Relaxed structures from a DFT study of SiCH3 adsorbed on Si-terminated tetragonal WSi2(112)

They can include metastable forms and reference structures, such as a clean host or a free molecule. Learned potentials proposed many of the starting structures, and made any amorphous part.

A slab (CH3Si61W24), relaxed in rev-vdW-DF2 with the first 48 atoms held:
89
Lattice="12.8777 0 0 -3.2607 9.6582 0 0 0 25" pbc="T T F"
Si 3.079 3.092 6
Si 9.518 3.092 6
Si -0.154 6.311 6
Si 6.285 6.311 6
Si 3.051 9.531 6
Si 9.49 9.531 6
Si 5.51 2.3 6.67
Si 11.949 2.3 6.67
Si 2.276 5.519 6.67
Si 8.715 5.519 6.67
Si -0.957 8.739 6.67
Si 5.482 8.739 6.67
W 1.479 1.485 7.322
W 7.918 1.485 7.322
W 4.685 4.705 7.322
W 11.124 4.705 7.322
W 1.451 7.924 7.322
W 7.89 7.924 7.322
Si 3.887 0.671 7.973
Si 10.326 0.671 7.973
Si 0.654 3.89 7.973
Si 7.093 3.89 7.973
Si 3.86 7.109 7.973
Si 10.299 7.109 7.973
Si 3.085 3.098 8.643
Si 9.524 3.098 8.643
Si -0.148 6.317 8.643
Si 6.29 6.317 8.643
Si 3.057 9.537 8.643
Si 9.496 9.537 8.643
W 5.493 2.283 9.294
W 11.932 2.283 9.294
W 2.26 5.503 9.294
W 8.699 5.503 9.294
W -0.973 8.722 9.294
W 5.465 8.722 9.294
Si 1.462 1.468 9.946
Si 7.901 1.468 9.946
Si 4.668 4.688 9.946
Si 11.107 4.688 9.946
Si 1.435 7.907 9.946
Si 7.874 7.907 9.946
Si 3.893 0.676 10.616
Si 10.332 0.676 10.616
Si 0.66 3.896 10.616
Si 7.099 3.896 10.616
Si 3.866 7.115 10.616
Si 10.304 7.115 10.616
W 3.073 3.09 11.283
W 9.513 3.088 11.277
W -0.163 6.311 11.28
W 6.294 6.31 11.294
W 3.051 9.538 11.291
W 9.49 9.521 11.304
Si 5.512 2.295 11.886
Si 11.93 2.302 11.898
Si 2.266 5.519 11.879
Si 8.715 5.497 11.9
Si -0.967 8.739 11.896
Si 5.472 8.726 11.927
Si 7.912 7.873 12.543
Si 1.487 1.483 12.72
Si 7.898 1.481 12.722
Si 4.646 4.677 12.732
Si 11.109 4.661 12.748
Si 1.414 7.883 12.734
W 3.912 0.717 13.19
W 10.378 0.671 13.177
W 0.687 3.945 13.182
W 7.134 3.928 13.199
W 3.873 7.13 13.168
W 10.33 7.14 13.184
Si 9.54 2.999 13.91
Si 3.048 3.091 13.906
Si -0.166 6.279 13.902
Si 6.229 6.295 13.915
Si 2.937 9.505 13.89
Si 9.53 9.513 13.917
Si -0.646 2.208 14.415
Si 5.446 2.515 14.399
Si 9.058 5.324 14.409
Si 2.377 5.556 14.396
Si -0.726 8.65 14.422
Si 5.182 9.062 14.484
Si 7.389 8.338 14.926
C 7.975 8.163 16.714
H 8.99 7.748 16.76
H 7.968 9.156 17.187
H 7.284 7.501 17.256

A slab (CH3Si61W24), relaxed in rev-vdW-DF2 with the first 48 atoms held:
89
Lattice="12.8777 0 0 -3.2607 9.6582 0 0 0 25" pbc="T T F"
Si 3.079 3.092 6
Si 9.518 3.092 6
Si -0.154 6.311 6
Si 6.285 6.311 6
Si 3.051 9.531 6
Si 9.49 9.531 6
Si 5.51 2.3 6.67
Si 11.949 2.3 6.67
Si 2.276 5.519 6.67
Si 8.715 5.519 6.67
Si -0.957 8.739 6.67
Si 5.482 8.739 6.67
W 1.479 1.485 7.322
W 7.918 1.485 7.322
W 4.685 4.705 7.322
W 11.124 4.705 7.322
W 1.451 7.924 7.322
W 7.89 7.924 7.322
Si 3.887 0.671 7.973
Si 10.326 0.671 7.973
Si 0.654 3.89 7.973
Si 7.093 3.89 7.973
Si 3.86 7.109 7.973
Si 10.299 7.109 7.973
Si 3.085 3.098 8.643
Si 9.524 3.098 8.643
Si -0.148 6.317 8.643
Si 6.29 6.317 8.643
Si 3.057 9.537 8.643
Si 9.496 9.537 8.643
W 5.493 2.283 9.294
W 11.932 2.283 9.294
W 2.26 5.503 9.294
W 8.699 5.503 9.294
W -0.973 8.722 9.294
W 5.465 8.722 9.294
Si 1.462 1.468 9.946
Si 7.901 1.468 9.946
Si 4.668 4.688 9.946
Si 11.107 4.688 9.946
Si 1.435 7.907 9.946
Si 7.874 7.907 9.946
Si 3.893 0.676 10.616
Si 10.332 0.676 10.616
Si 0.66 3.896 10.616
Si 7.099 3.896 10.616
Si 3.866 7.115 10.616
Si 10.304 7.115 10.616
W 3.084 3.09 11.282
W 9.509 3.094 11.277
W -0.141 6.301 11.338
W 6.283 6.307 11.264
W 3.045 9.529 11.275
W 9.482 9.533 11.263
Si 5.502 2.289 11.882
Si 11.935 2.289 11.867
Si 8.708 5.512 11.883
Si -0.955 8.736 11.887
Si 5.476 8.744 11.876
Si 2.261 5.511 11.982
Si 4.705 4.692 12.635
Si 1.437 1.474 12.724
Si 7.842 7.899 12.744
Si 7.893 1.454 12.752
Si 11.085 4.705 12.753
Si 1.464 7.92 12.757
W 3.919 0.71 13.185
W 10.345 0.697 13.179
W 0.674 3.877 13.211
W 7.113 3.926 13.19
W 3.921 7.142 13.174
W 10.29 7.159 13.166
Si 3.05 3.049 13.899
Si 9.471 3.114 13.891
Si 6.25 6.29 13.883
Si -0.287 6.476 13.926
Si 3.048 9.487 13.894
Si 9.428 9.536 13.87
Si 11.832 2.455 14.347
Si 5.685 2.226 14.39
Si 8.641 5.722 14.406
Si 5.549 8.77 14.387
Si -1.127 9.043 14.405
Si 2.811 5.351 14.591
Si 0.698 5.071 15.447
H -1.148 4.798 17.073
C -0.058 4.917 17.163
H 0.355 4.035 17.674
H 0.159 5.811 17.763

A slab (CH3Si61W24), relaxed in rev-vdW-DF2 with the first 48 atoms held:
89
Lattice="12.8777 0 0 -3.2607 9.6582 0 0 0 25" pbc="T T F"
Si 3.079 3.092 6
Si 9.518 3.092 6
Si -0.154 6.311 6
Si 6.285 6.311 6
Si 3.051 9.531 6
Si 9.49 9.531 6
Si 5.51 2.3 6.67
Si 11.949 2.3 6.67
Si 2.276 5.519 6.67
Si 8.715 5.519 6.67
Si -0.957 8.739 6.67
Si 5.482 8.739 6.67
W 1.479 1.485 7.322
W 7.918 1.485 7.322
W 4.685 4.705 7.322
W 11.124 4.705 7.322
W 1.451 7.924 7.322
W 7.89 7.924 7.322
Si 3.887 0.671 7.973
Si 10.326 0.671 7.973
Si 0.654 3.89 7.973
Si 7.093 3.89 7.973
Si 3.86 7.109 7.973
Si 10.299 7.109 7.973
Si 3.085 3.098 8.643
Si 9.524 3.098 8.643
Si -0.148 6.317 8.643
Si 6.29 6.317 8.643
Si 3.057 9.537 8.643
Si 9.496 9.537 8.643
W 5.493 2.283 9.294
W 11.932 2.283 9.294
W 2.26 5.503 9.294
W 8.699 5.503 9.294
W -0.973 8.722 9.294
W 5.465 8.722 9.294
Si 1.462 1.468 9.946
Si 7.901 1.468 9.946
Si 4.668 4.688 9.946
Si 11.107 4.688 9.946
Si 1.435 7.907 9.946
Si 7.874 7.907 9.946
Si 3.893 0.676 10.616
Si 10.332 0.676 10.616
Si 0.66 3.896 10.616
Si 7.099 3.896 10.616
Si 3.866 7.115 10.616
Si 10.304 7.115 10.616
W 3.074 3.091 11.303
W 9.514 3.088 11.272
W -0.147 6.31 11.294
W 6.275 6.312 11.275
W 3.05 9.524 11.279
W 9.497 9.537 11.292
Si 5.512 2.287 11.898
Si 11.931 2.293 11.895
Si 2.271 5.516 11.901
Si 8.71 5.514 11.88
Si -0.967 8.724 11.927
Si 5.478 8.735 11.886
Si 1.436 1.503 12.532
Si 4.694 4.711 12.726
Si 11.069 4.672 12.732
Si 1.443 7.91 12.73
Si 7.845 7.892 12.749
Si 7.893 1.459 12.76
W 3.896 0.722 13.185
W 10.377 0.697 13.194
W 0.696 3.91 13.19
W 7.135 3.928 13.181
W 10.326 7.122 13.171
W 3.882 7.152 13.191
Si 3.117 3.112 13.905
Si 9.454 3.097 13.892
Si -0.184 6.198 13.891
Si 6.249 6.324 13.901
Si 3.019 9.54 13.907
Si 9.472 9.464 13.912
Si 5.569 2.404 14.43
Si 11.777 2.583 14.411
Si 2.418 5.516 14.442
Si 8.642 5.73 14.395
Si 5.451 8.905 14.404
Si -0.63 8.453 14.491
Si 1.869 0.999 14.921
C 1.727 1.586 16.71
H 1.357 2.618 16.761
H 2.722 1.529 17.179
H 1.035 0.925 17.252

A slab (CH3Si61W24), relaxed in rev-vdW-DF2 with the first 48 atoms held:
89
Lattice="12.8777 0 0 -3.2607 9.6582 0 0 0 25" pbc="T T F"
Si 3.079 3.092 6
Si 9.518 3.092 6
Si -0.154 6.311 6
Si 6.285 6.311 6
Si 3.051 9.531 6
Si 9.49 9.531 6
Si 5.51 2.3 6.67
Si 11.949 2.3 6.67
Si 2.276 5.519 6.67
Si 8.715 5.519 6.67
Si -0.957 8.739 6.67
Si 5.482 8.739 6.67
W 1.479 1.485 7.322
W 7.918 1.485 7.322
W 4.685 4.705 7.322
W 11.124 4.705 7.322
W 1.451 7.924 7.322
W 7.89 7.924 7.322
Si 3.887 0.671 7.973
Si 10.326 0.671 7.973
Si 0.654 3.89 7.973
Si 7.093 3.89 7.973
Si 3.86 7.109 7.973
Si 10.299 7.109 7.973
Si 3.085 3.098 8.643
Si 9.524 3.098 8.643
Si -0.148 6.317 8.643
Si 6.29 6.317 8.643
Si 3.057 9.537 8.643
Si 9.496 9.537 8.643
W 5.493 2.283 9.294
W 11.932 2.283 9.294
W 2.26 5.503 9.294
W 8.699 5.503 9.294
W -0.973 8.722 9.294
W 5.465 8.722 9.294
Si 1.462 1.468 9.946
Si 7.901 1.468 9.946
Si 4.668 4.688 9.946
Si 11.107 4.688 9.946
Si 1.435 7.907 9.946
Si 7.874 7.907 9.946
Si 3.893 0.676 10.616
Si 10.332 0.676 10.616
Si 0.66 3.896 10.616
Si 7.099 3.896 10.616
Si 3.866 7.115 10.616
Si 10.304 7.115 10.616
W 3.07 3.092 11.28
W 9.527 3.091 11.294
W -0.155 6.301 11.303
W 6.284 6.319 11.291
W 3.045 9.529 11.282
W 9.486 9.527 11.277
Si 5.5 2.299 11.879
Si 11.948 2.278 11.899
Si 2.266 5.52 11.896
Si 8.706 5.507 11.928
Si -0.975 8.741 11.898
Si 5.484 8.735 11.886
Si 11.146 4.654 12.544
Si 1.464 1.441 12.75
Si 7.879 1.458 12.732
Si 4.647 4.664 12.734
Si 1.46 7.922 12.72
Si 7.87 7.92 12.721
W 3.92 0.725 13.183
W 10.367 0.708 13.199
W 0.686 3.921 13.184
W 7.105 3.911 13.168
W 10.351 7.11 13.177
W 3.884 7.157 13.189
Si 3.067 3.059 13.902
Si 9.462 3.076 13.915
Si -0.114 6.293 13.915
Si 6.168 6.285 13.891
Si 9.512 9.438 13.911
Si 3.021 9.53 13.905
Si -0.586 2.106 14.408
Si 5.608 2.339 14.397
Si 2.509 5.43 14.422
Si -0.673 8.645 14.415
Si 5.418 8.955 14.398
Si 8.412 5.846 14.484
Si 10.616 5.122 14.925
C 11.202 4.939 16.713
H -0.665 4.512 16.755
H -1.675 5.932 17.186
H 10.506 4.282 17.254

A slab (CH3Si61W24), relaxed in rev-vdW-DF2 with the first 48 atoms held:
89
Lattice="12.8777 0 0 -3.2607 9.6582 0 0 0 25" pbc="T T F"
Si 3.079 3.092 6
Si 9.518 3.092 6
Si -0.154 6.311 6
Si 6.285 6.311 6
Si 3.051 9.531 6
Si 9.49 9.531 6
Si 5.51 2.3 6.67
Si 11.949 2.3 6.67
Si 2.276 5.519 6.67
Si 8.715 5.519 6.67
Si -0.957 8.739 6.67
Si 5.482 8.739 6.67
W 1.479 1.485 7.322
W 7.918 1.485 7.322
W 4.685 4.705 7.322
W 11.124 4.705 7.322
W 1.451 7.924 7.322
W 7.89 7.924 7.322
Si 3.887 0.671 7.973
Si 10.326 0.671 7.973
Si 0.654 3.89 7.973
Si 7.093 3.89 7.973
Si 3.86 7.109 7.973
Si 10.299 7.109 7.973
Si 3.085 3.098 8.643
Si 9.524 3.098 8.643
Si -0.148 6.317 8.643
Si 6.29 6.317 8.643
Si 3.057 9.537 8.643
Si 9.496 9.537 8.643
W 5.493 2.283 9.294
W 11.932 2.283 9.294
W 2.26 5.503 9.294
W 8.699 5.503 9.294
W -0.973 8.722 9.294
W 5.465 8.722 9.294
Si 1.462 1.468 9.946
Si 7.901 1.468 9.946
Si 4.668 4.688 9.946
Si 11.107 4.688 9.946
Si 1.435 7.907 9.946
Si 7.874 7.907 9.946
Si 3.893 0.676 10.616
Si 10.332 0.676 10.616
Si 0.66 3.896 10.616
Si 7.099 3.896 10.616
Si 3.866 7.115 10.616
Si 10.304 7.115 10.616
W 3.08 3.092 11.263
W 9.516 3.087 11.27
W -0.164 6.32 11.339
W 6.277 6.307 11.273
W 3.052 9.525 11.276
W 9.489 9.53 11.277
Si 5.514 2.3 11.877
Si 11.935 2.297 11.881
Si 2.271 5.519 11.891
Si 8.711 5.498 11.869
Si 5.477 8.731 11.881
Si -0.964 8.721 11.979
Si 1.468 1.487 12.625
Si 4.67 4.67 12.734
Si 7.859 7.906 12.74
Si 7.898 1.462 12.762
Si 11.098 4.68 12.759
Si 1.441 7.941 12.755
W 3.922 0.732 13.172
W 10.374 0.7 13.19
W 0.708 3.874 13.176
W 7.116 3.914 13.181
W 3.884 7.142 13.181
W 10.291 7.123 13.206
Si 3.069 3.037 13.877
Si 9.504 3.117 13.883
Si 0.004 6.179 13.928
Si 6.232 6.325 13.888
Si 3.023 9.514 13.892
Si 9.456 9.496 13.894
Si 8.59 5.684 14.349
Si 5.583 2.324 14.384
Si 11.916 2.432 14.395
Si 2.567 5.365 14.414
Si 5.463 8.876 14.398
Si -1.115 9.281 14.599
Si -1.401 7.167 15.444
H -1.727 5.328 17.068
C -1.585 6.415 17.159
H 10.415 6.849 17.659
H -0.692 6.613 17.768
